Relaxed structures: amorphous H46B35C14Si5 at 1.789 g/cm³

A learned potential made each cell by melting and quenching, and DFT then relaxed it at 0 K.

A cell of the glass, at a fixed density (B52C21H68Si7), relaxed in r2SCAN+rVV10:
148
Lattice="10.0066 0 0 0 10.0066 0 0 0 10.0066" pbc="T T T"
H 2.931 3.54 0.113
B 6.932 8.724 0.118
H 5.842 6.245 0.347
H 6.509 4.608 0.509
H 3.22 0.174 0.595
C 2.018 3.54 0.692
H 9.296 2.801 0.792
B 8.662 1.825 0.878
H 0.099 4.711 0.93
H 3.719 5.697 0.866
B 9.351 0.179 1.003
C 6.416 5.591 0.978
H 7.404 6.035 1.111
H 1.182 1.605 1.211
H 0.479 9.973 1.231
B 5.785 1.008 1.272
H 2.03 4.453 1.278
H 4.737 1.465 1.545
B 6.045 9.273 1.483
C 1.893 2.328 1.59
H 4.139 3.343 1.584
B 7.99 9.081 1.577
H 2.847 1.812 1.688
B 7.14 1.871 1.682
H 8.621 4.547 1.784
C 1.958 7.887 1.784
B 3.116 8.804 1.822
C 9.687 4.69 1.921
H 4.703 7.218 1.914
B 0.687 7.31 1.9
H 7.019 3.126 1.997
B 4.706 8.432 2.04
B 8.47 0.901 2.345
H 0.05 3.797 2.415
B 6.897 0.345 2.512
H 1.583 2.593 2.599
Si 5.675 5.366 2.637
B 4.469 3.675 2.658
B 0.041 5.99 2.723
Si 8.655 7.54 2.661
Si 2.093 6.406 2.922
B 6.187 3.37 2.963
H 0.81 9.5 3.261
B 3.637 5.121 3.39
Si 3.419 9.999 3.466
H 8.31 4.535 3.585
H 9.877 2.487 3.701
B 8.898 1.86 3.829
B 7.17 4.471 3.853
B 6.032 0.175 4.018
B 7.847 0.536 4.019
B 5.002 2.581 3.961
Si 4.585 8.074 4.122
C 4.789 1.069 4.175
B 3.583 3.561 4.166
H 2.574 2.953 4.304
B 4.696 6.165 4.321
H 2.021 7.188 4.367
B 0.515 9.158 4.351
B 6.402 5.861 4.509
B 9.793 6.227 4.489
Si 7.326 7.519 4.523
B 6.613 3.04 4.594
B 9.29 7.906 4.596
C 6.103 8.859 4.767
C 7.695 1.915 4.854
H 9.666 3.95 4.919
B 8.95 9.57 4.91
B 3.764 4.961 5.158
B 0.89 7.509 5.178
B 9.102 4.942 5.275
H 0.768 6.015 5.263
B 3.282 9.099 5.42
H 0.623 1.494 5.456
B 5.021 3.605 5.537
B 6.785 4.523 5.533
H 3.46 7.891 5.545
B 0.374 0.344 5.63
B 4.043 0.854 5.592
B 1.644 9.114 5.669
H 3.119 1.557 5.845
H 2.837 5.288 5.824
B 5.311 5.385 5.765
B 8.448 8.204 6.202
B 5.732 9.056 6.278
C 8.078 4.731 6.447
H 4.799 2.96 6.505
H 0.901 4.261 6.509
C 4.38 9.711 6.533
Si 8.048 1.506 6.591
H 2.078 2.941 6.569
B 9.039 9.806 6.633
H 5.856 7.674 6.74
C 1.089 7.93 6.733
H 6.528 0.723 6.791
H 8.362 3.742 6.793
H 5.299 5.988 6.766
B 6.968 8.148 7.031
B 0.757 9.536 7.104
C 1.362 3.516 7.151
H 3.09 7.33 7.34
B 7.18 9.813 7.343
B 9.662 8.218 7.416
H 3.925 9.707 7.513
H 0.593 2.854 7.552
H 1.816 6.148 7.646
C 2.043 7.216 7.634
H 7.759 2.428 7.672
H 2.519 1.052 7.773
C 8.028 5.551 7.753
B 8.29 7.124 7.85
H 3.743 5.225 7.908
H 1.872 4.008 7.978
H 1.163 9.949 8.097
H 4.809 1.634 8.203
H 3.787 3.047 8.235
H 7.012 5.424 8.16
H 7.063 7.677 8.191
H 0 5.083 8.538
H 5.089 6.16 8.523
H 1.93 7.59 8.647
H 9.485 1.286 8.69
C 2.752 1.296 8.804
C 4.013 2.124 8.758
C 8.955 4.911 8.78
C 4.31 5.455 8.807
H 8.803 3.831 8.865
C 9.209 7.896 8.899
B 7.338 10.004 9.004
H 1.918 1.913 9.125
H 4.811 4.54 9.117
H 3.18 9.165 9.164
H 6.682 2.517 9.301
H 4.914 9.89 9.279
H 9.926 7.247 9.408
B 8.758 0.826 9.51
C 2.702 0.015 9.635
H 4.406 2.373 9.741
H 6.593 7.67 9.721
H 8.771 5.353 9.751
H 2.391 5.835 9.758
B 8.587 9.087 9.798
B 5.885 0.03 9.905
B 7.025 1.565 9.931
C 3.445 6.062 9.886
H 3.546 7.144 9.915
H 1.676 9.744 9.853
H 1.19 3.607 9.993

A cell of the glass, at a fixed density (B51C20H67Si8), relaxed in r2SCAN+rVV10:
146
Lattice="10.0197 0 0 0 10.0197 0 0 0 10.0197" pbc="T T T"
B 7.637 4.459 0.081
B 5.284 9.09 0.167
Si 1.084 1.247 0.293
Si 4.813 5.632 0.25
B 6.757 1.79 0.425
B 1.711 8.107 0.534
B 9.806 2.813 0.618
B 8.013 2.841 0.689
H 2.671 2.974 0.688
B 0.098 8.085 0.663
B 6.603 0.051 0.821
B 5.191 2.551 0.836
B 2.574 9.444 0.764
C 3.982 9.958 0.843
B 1.613 5.072 1.077
B 8.327 5.612 1.183
Si 3.001 6.587 1.285
Si 7.159 7.178 1.294
Si 8.558 9.056 1.319
C 4.862 4.065 1.389
B 10.002 5.57 1.357
B 1.033 9.474 1.435
B 1.054 6.838 1.548
B 4.289 1.361 1.755
B 6.037 1.329 1.911
B 7.57 4.17 1.852
B 5.192 9.844 1.916
B 0.489 3.994 2.027
B 8.979 3.122 2.133
Si 3.141 3.919 2.224
H 3.644 7.082 2.528
B 9.021 4.813 2.572
H 1.053 9.495 2.616
H 2.229 1.58 2.692
C 3.213 2.059 2.706
B 5.978 4.153 2.668
H 1.253 7.103 2.688
H 8.704 0.91 2.818
H 6.64 1.604 2.867
H 5.449 7.513 2.911
H 5.006 9.248 2.916
C 8.445 9.885 2.917
H 9.075 2.374 3.036
H 1.056 3.587 3.008
H 5.544 5.339 3.138
C 6.502 7.264 3.059
H 7.427 9.834 3.27
H 3.067 4.788 3.412
H 9.248 7.533 3.467
B 6.585 5.884 3.635
H 6.976 8.054 3.629
H 9.092 9.428 3.64
H 3.527 2.029 3.748
H 8.987 5.17 3.698
H 0.542 0.572 4.019
H 5.45 2.305 3.976
H 3.101 8.331 3.985
C 5.763 3.336 4.115
H 7.922 2.908 4.35
H 2.416 6.734 4.382
C 9.724 7.489 4.449
H 0.07 6.465 4.508
B 0.956 8.441 4.541
H 3.025 0.225 4.598
C 2.365 7.801 4.594
H 1.342 4.734 4.689
H 8.17 0.931 4.819
H 3.717 3.711 4.809
C 7.089 3.318 4.909
C 0.891 9.993 4.86
C 4.74 3.967 5.049
H 4.767 5.062 5.021
H 4.962 8.709 5.143
H 6.485 1.022 5.243
H 7.677 7.726 5.184
C 2.23 0.505 5.291
Si 7.272 5.065 5.345
H 7.268 9.513 5.27
H 2.219 1.586 5.355
H 10.004 2.508 5.394
H 4.764 6.975 5.364
C 7.42 0.538 5.49
C 8.701 7.759 5.539
H 0.145 0.194 5.63
H 2.705 7.945 5.626
H 6.981 2.761 5.836
H 8.863 5.201 5.828
C 5.09 7.891 5.846
B 1.226 4.611 5.86
H 8.847 8.729 6.005
H 4.906 3.667 6.085
H 6.128 7.821 6.141
H 4.775 0.181 6.218
H 3.355 5.8 6.185
H 2.513 0.107 6.263
B 0.362 3.155 6.317
H 8.781 7.048 6.347
H 3.002 2.847 6.36
H 0.658 7.066 6.532
H 5.496 1.746 6.603
H 3.773 1.522 6.696
B 9.722 4.737 6.676
H 4.49 8.06 6.743
B 2.503 5.285 6.81
C 7.876 0.748 6.917
H 8.973 0.779 6.924
C 4.722 1.039 6.874
B 2.191 3.44 6.935
B 0.885 5.987 6.914
C 6.626 5.466 7.024
H 5.569 5.72 7.041
H 1.022 9.014 6.979
H 7.62 1.752 7.28
H 7.176 6.266 7.516
H 6.777 4.551 7.6
H 6.838 8.711 7.66
B 0.893 2.422 7.778
B 9.458 3.462 7.781
C 0.891 9.316 8.014
B 7.365 9.724 7.975
H 8.783 7.366 8.176
B 2.949 4.622 8.326
B 1.908 6.002 8.274
B 4.793 0.682 8.38
B 0.851 0.796 8.36
H 5.77 2.889 8.38
B 0.164 5.253 8.45
H 2.352 7.085 8.578
H 4.159 4.791 8.699
B 2.128 3.184 8.785
Si 9.374 8.534 8.832
H 6.447 7.288 8.943
B 2.092 9.034 9.05
B 0.477 3.583 9.118
B 5.6 2.062 9.216
B 6.353 0.448 9.255
B 8.756 3.454 9.289
B 3.699 9.822 9.26
B 1.666 4.784 9.448
B 8.027 0.004 9.543
H 8.781 0.925 9.536
H 6.626 4.717 9.513
B 9.096 5.332 9.725
B 4.003 1.554 9.898
C 2.627 2.228 9.902
B 5.762 7.4 9.92

A cell of the glass, at a fixed density (B52C21H68Si7), relaxed in r2SCAN+rVV10:
148
Lattice="10.0066 0 0 0 10.0066 0 0 0 10.0066" pbc="T T T"
H 1.99 3.891 0.22
C 9.327 3.855 0.164
H 4.187 4.889 0.175
H 0.614 9.012 0.188
H 7.426 9.79 0.156
H 9.124 0.046 0.335
C 0.248 6.375 0.306
H 4.38 6.986 0.302
H 1.094 1.83 0.373
H 2.705 6.525 0.421
H 6.558 5.457 0.647
H 5.134 9.328 0.599
H 4.231 2.862 0.682
H 1.176 5.987 0.704
B 1.896 1.09 0.822
B 6.784 2.478 0.844
B 1.538 9.377 0.817
C 8.177 0.055 0.897
C 3.495 7.051 0.943
C 4.18 9.722 0.93
H 2.923 1.806 1.045
H 7.712 7.243 0.957
B 3.019 8.502 1.116
B 5.272 2.973 1.225
H 9.689 6.777 1.155
B 8.107 1.538 1.43
H 6.314 8.049 1.59
Si 5.798 4.844 1.757
C 7.35 7.781 1.827
Si 9.606 3.724 1.937
H 1.893 4.19 1.88
C 8.239 9.011 2.008
H 8.601 5.031 2.101
H 9.27 8.678 2.105
C 4.152 0.311 2.211
B 1.311 0.369 2.271
B 2.893 1.312 2.33
B 6.068 1.863 2.363
H 4.936 2.559 2.405
B 1.827 8.714 2.393
C 9.067 2.121 2.519
Si 4.065 6.107 2.466
C 1.144 4.473 2.623
H 1.04 7.867 2.616
H 6.135 9.66 2.644
H 1.016 5.546 2.72
C 5.474 0.478 2.873
H 8.031 9.472 2.971
B 7.429 6.864 3.124
B 0.165 1.133 3.211
B 8.299 5.362 3.247
H 5.005 8.395 3.163
H 6.477 2.524 3.345
B 2.699 9.817 3.263
B 6.606 5.269 3.495
H 9.941 7.294 3.473
B 3.072 2.413 3.598
H 1.2 3.94 3.588
Si 3.162 4.346 3.746
B 1.685 1.395 3.835
B 4.574 7.496 3.765
H 9.649 0.3 3.865
B 9 6.775 3.931
H 5.374 0.525 3.959
Si 8.038 2.397 3.996
H 1.891 6.557 4.168
Si 2.681 7.803 4.288
H 3.983 1.985 4.355
B 6.197 6.724 4.402
B 7.654 4.302 4.453
B 9.14 5.251 4.731
B 7.692 7.64 4.655
H 7.684 8.801 4.745
C 2.572 0.183 4.762
H 0.174 4.753 4.86
H 5.101 7.387 4.891
H 7.009 0.381 4.964
H 9.719 2.814 5.045
H 9.825 9.035 5.057
C 7.789 1.079 5.236
B 2.852 1.6 5.197
B 6.244 5.225 5.336
H 8.707 0.542 5.429
H 6.201 2.716 5.487
C 2.081 8.992 5.589
B 3.193 4.377 5.733
B 8.757 6.664 5.662
H 5.203 0.972 5.774
B 7.893 5.156 5.911
H 1.2 6.138 6.018
B 7.018 6.744 5.984
H 3.458 6.949 6.018
B 0.569 9.049 5.965
C 9.805 2.84 6.151
B 5.515 2.023 6.26
B 7.296 2.086 6.318
H 0 1.789 6.382
B 4.902 4.869 6.395
H 9.537 7.1 6.432
H 2.738 8.878 6.443
B 2.7 2.72 6.459
B 1.825 5.292 6.539
B 3.432 5.888 6.546
B 1.157 3.6 6.564
B 4.348 3.181 6.66
C 8.457 3.132 6.805
H 5.414 8.062 6.833
H 7.022 8.753 6.8
H 8.304 4.3 7.012
C 6.471 7.834 7.013
C 0.001 9.246 7.417
H 8.926 9.103 7.48
B 6.421 1.654 7.741
H 0.206 0.25 7.798
B 1.149 4.555 7.934
B 4.456 5.756 7.904
H 2.118 0.045 7.951
B 1.698 2.905 7.979
B 4.979 4.143 7.977
B 7.886 2.389 8.077
H 8.593 6.779 8.146
H 6.583 7.624 8.071
H 0.486 8.574 8.132
H 3.417 8.788 8.081
B 3.479 3.038 8.22
H 0.054 4.984 8.214
B 2.583 5.701 8.171
H 5.876 9.58 8.191
H 7.453 5.44 8.274
H 1.102 1.968 8.39
H 5.024 6.65 8.409
C 3.066 9.777 8.382
C 5.682 0.573 8.591
B 4.165 0.747 8.567
H 2.211 6.719 8.647
C 8.186 6.032 8.825
H 3.816 2.009 8.942
Si 6.419 3.363 9.039
H 8.553 1.825 9.058
B 2.309 4.057 9.105
B 3.814 4.71 9.086
H 7.588 6.595 9.538
H 6.05 0.598 9.61
B 9.363 5.323 9.576
H 0.477 7.228 9.681
B 8.155 2.91 9.81
H 0.227 3.325 9.86
B 2.953 9.896 9.982

A cell of the glass, at a fixed density (B51C20H67Si7), relaxed in r2SCAN+rVV10:
145
Lattice="9.9324 0 0 0 9.9324 0 0 0 9.9324" pbc="T T T"
C 6.395 6.233 0.086
B 2.23 7.782 0.227
B 8.929 9.36 0.169
B 2.492 4.835 0.254
B 0.546 7.759 0.311
B 3.275 6.44 0.404
B 0.805 4.839 0.454
B 0.267 0.495 0.64
H 7.348 6.17 0.597
B 9.7 6.204 0.654
H 2.78 8.849 0.721
H 8.247 2.029 0.813
Si 2.777 2.874 0.842
H 5.613 6.24 0.837
H 0.427 3.88 1.049
H 0.178 1.514 1.221
B 1.585 6.323 1.173
H 4.094 6.714 1.195
C 0.129 9.035 1.209
Si 4.465 9.482 1.227
H 6.494 4.134 1.263
H 4.448 4.589 1.498
H 8.942 6.21 1.555
H 7.024 0.067 1.705
Si 4.646 1.762 1.761
H 1.735 2.623 1.84
H 2.289 0.495 2.011
H 7.91 4.782 2.053
C 6.919 4.382 2.235
H 7.726 7.839 2.222
H 1.643 6.374 2.348
H 4.45 8.513 2.331
H 8.301 0.809 2.618
C 4.424 4.76 2.569
C 9.723 8.631 2.618
C 7.548 0.017 2.66
H 7.052 3.423 2.735
H 3.567 5.379 2.802
H 0.146 7.615 2.794
C 8.219 8.599 2.846
H 9.348 3.818 2.883
H 4.241 3.78 3.022
B 5.845 5.201 3.007
H 0.133 2.002 3.134
B 2.033 0.402 3.169
H 2.472 7.874 3.336
B 5.423 1.336 3.66
H 7.899 2.282 3.671
H 8.158 5.691 3.737
B 0.561 9.517 3.692
C 6.571 0.252 3.779
B 0.736 1.302 3.848
H 1.818 4.684 3.833
H 2.835 2.722 3.924
H 8.092 8.28 3.884
C 9.305 3.897 3.971
H 3.919 6.7 4.02
B 2.156 8.813 3.974
H 6.127 9.209 3.977
H 4.428 0.189 4.058
H 9.816 5.996 4.133
H 4.979 8.055 4.106
C 6.007 6.175 4.209
H 6.92 6.76 4.245
B 2.362 1.707 4.288
H 0.379 3.665 4.273
C 8.98 5.329 4.332
B 3.255 0.201 4.362
H 2.251 6.301 4.382
C 8.327 2.819 4.513
H 5.773 3.339 4.495
C 4.819 7.054 4.492
H 7.145 0.455 4.685
C 2.082 5.278 4.707
C 5.311 2.401 4.79
H 4.029 4.38 4.752
H 7.508 3.358 4.993
H 6.148 5.446 5.034
H 4.304 2.64 5.066
B 9.909 0.433 5.197
B 0.881 8.756 5.225
C 3.267 4.713 5.428
H 1.219 5.342 5.356
H 8.696 5.451 5.383
H 0.388 7.72 5.534
B 1.171 1.642 5.578
B 8.875 1.784 5.594
H 4.616 7.164 5.551
B 2.597 9.097 5.631
H 5.83 2.068 5.68
B 2.703 0.895 5.824
H 8.145 8.599 5.813
H 5.181 9.188 5.788
H 0.775 3.812 6.023
H 3.722 5.468 6.044
H 3.007 3.871 6.076
H 3.238 8.354 6.274
B 1.29 0.045 6.38
H 3.519 1.536 6.52
C 0.674 2.843 6.498
H 6.994 1.408 6.615
H 2.432 6.487 6.619
H 8.533 3.55 6.828
H 0.022 6.002 6.774
H 6.355 6.525 6.796
B 7.533 8.814 6.794
B 5.781 9.091 6.782
C 9.113 2.582 6.952
H 4.829 5.09 7.184
B 6.856 0.443 7.265
B 6.418 7.549 7.378
H 6.023 3.04 7.512
B 2.169 6.355 7.744
B 0.52 6.094 7.844
B 1.063 9.352 7.95
Si 3.973 1.691 8.128
H 8.659 7.095 8.112
H 3.845 8.041 8.101
B 5.304 0.172 8.167
Si 1.352 3.045 8.159
B 5.064 3.279 8.223
C 4.763 4.868 8.249
B 8.172 9.677 8.233
B 7.809 7.987 8.299
B 5.116 8.342 8.256
B 9.144 2.039 8.455
B 1.214 7.744 8.525
H 2.172 9.616 8.604
B 1.535 4.874 8.688
Si 7.899 4.096 8.78
B 3.147 7.2 8.824
B 9.7 0.432 8.854
B 6.127 5.194 8.886
B 3.432 5.512 8.86
B 6.807 0.581 9.01
B 1.454 0.664 9.015
B 9.535 6.934 9.038
C 2.402 1.861 9.135
H 0.076 2.773 9.121
B 9.575 5.248 9.146
B 6.388 7.583 9.197
B 7.824 2.178 9.639
B 7.421 8.969 9.661
B 5.689 9.16 9.66
Si 5.929 2.438 9.877

A cell of the glass, at a fixed density (B52C21H68Si8), relaxed in r2SCAN+rVV10:
149
Lattice="10.0926 0 0 0 10.0926 0 0 0 10.0926" pbc="T T T"
C 0.946 4.776 0.031
B 9.466 4.594 0.054
B 8.07 5.682 0.113
Si 1.605 6.471 0.135
B 9.702 1.639 0.319
H 6.624 2.428 0.313
H 8.105 6.85 0.251
H 3.645 5.387 0.362
B 3.597 6.603 0.439
B 8.8 3.056 0.749
B 6.727 4.807 0.659
H 9.994 7.965 0.795
C 1.132 2.271 0.923
H 2.549 9.291 0.888
B 7.143 3.208 1.042
H 5.877 0.946 1.172
H 1.864 1.514 1.187
H 3.562 3.593 1.216
B 1.268 3.843 1.235
H 5.84 5.431 1.153
H 7.918 0.45 1.322
H 7.306 8.753 1.255
B 8.309 4.521 1.39
H 6.335 7.308 1.447
B 9.079 0.594 1.576
H 9.764 9.731 1.63
B 4.868 0.472 1.655
B 2.463 7.259 1.75
B 9.865 2.237 1.818
C 2.248 8.814 1.82
C 6.609 8.244 1.924
H 1.208 9.072 2.006
H 6.756 2.781 2.203
B 5.393 9.14 2.237
B 3.702 3.25 2.349
B 1.547 6.059 2.437
Si 3.953 6.239 2.435
H 9.188 8.136 2.419
H 4.878 2.702 2.45
B 4.143 1.625 2.63
C 1.414 4.498 2.64
H 8.483 6.174 2.571
H 2.828 9.282 2.613
C 8.676 5.122 2.798
H 0.535 6.625 2.927
C 9.24 1.543 2.99
H 1.751 1.439 3.109
H 4.913 7.104 3.091
B 2.705 2.084 3.339
B 0.119 5.188 3.35
C 7.252 7.949 3.291
H 4.803 8.711 3.329
C 8.713 8.291 3.385
Si 7.585 2.093 3.453
B 2.531 3.779 3.519
B 4.096 4.633 3.459
H 7.142 6.89 3.505
Si 5.702 0.782 3.565
H 6.407 5.499 3.558
H 8.9 9.324 3.66
H 9.849 1.138 3.784
B 7.468 4.759 3.756
B 5.732 4.392 3.976
H 1.024 9.367 3.963
H 9.216 7.657 4.099
B 3.912 1.359 4.376
H 3.608 0.192 4.467
H 2.317 8.303 4.501
Si 6.105 8.694 4.564
B 6.957 3.432 4.729
C 0.498 5.45 4.847
C 1.389 8.779 4.804
B 3.03 4.642 4.916
H 0.662 7.989 4.987
B 2.753 2.839 5.072
B 4.658 4.971 5.161
H 0.406 1.331 5.307
H 3.733 7.708 5.269
B 7.872 4.925 5.38
B 1.836 5.788 5.384
H 7.637 9.22 5.401
H 1.741 2.537 5.61
H 8.289 7.543 5.602
H 7.217 1.102 5.708
B 5.547 3.452 5.665
B 5.552 6.272 5.743
H 9.387 0.079 5.826
B 4.309 2.185 5.804
B 4.807 7.78 5.756
H 9.055 2.634 5.853
B 9.513 5.187 5.915
H 2.499 0.311 6.031
B 6.954 10.066 5.982
C 0.212 0.608 6.093
B 8.287 6.495 6.112
B 1.409 9.68 6.089
B 3.928 3.794 6.236
H 2.109 6.631 6.177
B 8.669 3.658 6.285
C 6.863 5.727 6.388
B 6.908 4.054 6.549
B 5.163 9.263 6.568
H 5.025 7.139 6.792
Si 3.805 0.551 6.885
H 0.011 1.171 6.995
H 1.592 8.939 7.097
H 1.682 1.901 7.385
B 9.374 6.19 7.39
C 6.468 9.541 7.363
B 9.604 4.491 7.492
H 0.187 6.911 7.606
H 7.048 8.663 7.618
H 9.262 8.789 7.632
H 0.748 4.089 7.685
C 3.691 4.414 7.682
H 4.08 5.435 7.722
B 7.53 6.33 7.734
H 6.276 2.034 7.943
B 8.02 3.714 7.902
H 2.634 4.519 7.938
H 9.193 0.329 8.272
H 7.138 7.305 8.251
C 2.025 1.781 8.413
H 8.302 2.532 8.421
H 2.633 8.177 8.374
B 1.996 9.203 8.401
C 2.854 0.478 8.544
H 2.728 2.604 8.529
H 4.166 3.855 8.492
C 9.37 9.388 8.537
B 8.584 5.222 8.621
H 4.398 7.327 8.591
Si 6.283 0.729 8.65
H 5.872 5.116 8.652
B 0.514 3.87 8.945
B 6.982 4.889 8.967
C 0.613 9.111 9.216
H 8.569 9.102 9.224
B 9.293 2.805 9.274
B 0.863 2.208 9.37
H 9.668 7.274 9.365
H 7.411 0.722 9.589
C 4.621 7.442 9.652
Si 4.278 0.859 9.765
H 5.658 7.143 9.794
H 4.185 2.332 9.903
C 0.356 7.78 9.907
H 4.567 8.514 9.856
H 0.727 9.849 10.013

A cell of the glass, at a fixed density (B51C20H67Si7), relaxed in r2SCAN+rVV10:
145
Lattice="9.9324 0 0 0 9.9324 0 0 0 9.9324" pbc="T T T"
B 7.933 2.55 0.023
B 0.64 4.622 0.001
C 4.879 1.61 0.112
C 6.508 6.768 0.059
B 1.194 9.72 0.118
H 3.283 7.481 0.158
H 5.821 9.274 0.168
H 5.176 2.646 0.278
C 2.081 5.417 0.268
B 8.932 5.2 0.355
C 3.402 1.433 0.459
H 3.02 2.448 0.466
B 8.373 9.565 0.528
B 0.68 2.96 0.617
H 8.799 6.352 0.577
H 5.535 0.999 0.728
B 2.145 6.944 0.682
H 7.564 0.351 1.02
H 2.578 4.799 1.014
H 6.755 6.472 1.069
H 4.274 8.721 1.128
H 1.6 2.582 1.247
B 7.994 3.905 1.183
B 1.019 8.182 1.23
B 9.086 2.555 1.303
B 3.719 7.545 1.386
B 9.723 4.156 1.514
H 4.119 4.06 1.615
H 4.523 6.726 1.616
B 3.298 0.886 1.908
Si 9.079 8.356 1.877
B 1.887 9.491 1.884
H 6.082 3.235 1.953
H 6.248 4.979 2.114
H 9.047 1.726 2.235
C 6.787 4.033 2.18
B 3.554 9.095 2.219
H 8.263 7.227 2.325
B 2.318 7.838 2.37
H 6.276 7.821 2.42
H 1.619 4.477 2.569
C 3.798 4.065 2.658
C 0.576 4.5 2.83
H 3.143 4.906 2.838
H 6.388 0.528 2.854
H 8.479 5.649 2.912
Si 0.554 0.563 3.048
H 0.414 5.531 3.143
Si 3.29 2.37 3.245
H 7.063 3.879 3.224
H 4.689 4.271 3.237
H 5.117 2.245 3.482
B 6.044 8.123 3.538
H 4.792 6.039 3.657
B 4.498 9.107 3.72
B 6.116 9.795 3.807
C 2.196 7.331 3.897
B 1.393 2.104 3.992
H 7.453 2.185 4.041
C 0.402 3.55 3.971
H 2.218 6.241 3.959
B 9.132 8.981 3.957
H 9.327 3.192 4.147
Si 8.124 5.82 4.311
B 5.043 6.927 4.386
B 0.826 7.835 4.48
B 7.505 8.783 4.649
B 4.827 2.198 4.675
B 6.749 7.116 4.733
B 3.485 7.902 4.675
C 0.559 9.413 4.689
H 3.592 2.349 4.825
B 1.816 0.519 4.852
H 8.768 1.414 4.902
B 5.028 0.581 5.038
C 7.72 1.712 4.986
B 1.459 3.451 5.039
H 6.247 3.889 5.049
H 8.011 4.509 4.954
H 0.499 5.547 5.129
B 3.398 9.638 5.061
B 6.823 0.431 5.243
B 9.857 6.586 5.158
H 2.359 4.188 5.294
C 5.358 3.451 5.491
H 4.628 4.255 5.54
C 1.41 1.943 5.684
H 7.676 2.463 5.772
B 4.166 6.816 5.869
H 3.457 5.865 5.994
H 0.435 1.873 6.173
B 5.907 6.602 6.174
B 7.437 7.576 6.266
H 2.245 1.949 6.383
B 7.409 9.295 6.448
B 4.141 0.203 6.524
H 5.62 3.178 6.519
H 9.511 4.721 6.514
H 6.145 5.504 6.548
C 0.213 7.414 6.54
B 3.584 8.392 6.459
Si 0.225 9.298 6.518
C 8.828 6.718 6.554
B 5.897 0.222 6.808
H 3.58 1.086 7.086
H 7.883 4.901 7.06
H 2.513 8.176 7.13
H 8.658 1.061 7.178
H 3.549 3.983 7.157
C 8.879 5.32 7.183
B 4.833 7.378 7.332
H 1.396 9.784 7.253
C 8.621 9.895 7.251
H 8.349 2.685 7.432
H 6.167 1.159 7.498
B 6.37 8.343 7.503
B 4.784 9.034 7.635
H 2.242 5.681 7.731
Si 1.507 7.037 7.759
H 1.34 3.035 7.994
C 3.691 4.034 8.234
H 4.447 6.724 8.254
H 4.713 4.394 8.418
B 8.759 2.996 8.498
H 3.618 3.021 8.628
B 9.3 4.686 8.645
H 2.059 1.264 8.706
H 4.483 9.236 8.747
B 0.509 3.244 8.817
B 8.783 9.744 8.768
H 6.761 4.441 8.886
B 2.698 4.945 8.938
H 1.441 8.889 8.924
H 5.106 1.381 9.004
H 3.117 9.832 8.961
H 9.84 7.591 9.219
H 6.983 6.113 9.282
B 7.795 4.152 9.396
C 2.491 0.618 9.476
B 1.065 7.84 9.467
Si 6.87 8.483 9.459
B 9.54 1.936 9.678
C 9.699 0.361 9.774
H 5.44 6.641 9.837
H 7.024 1.834 9.862
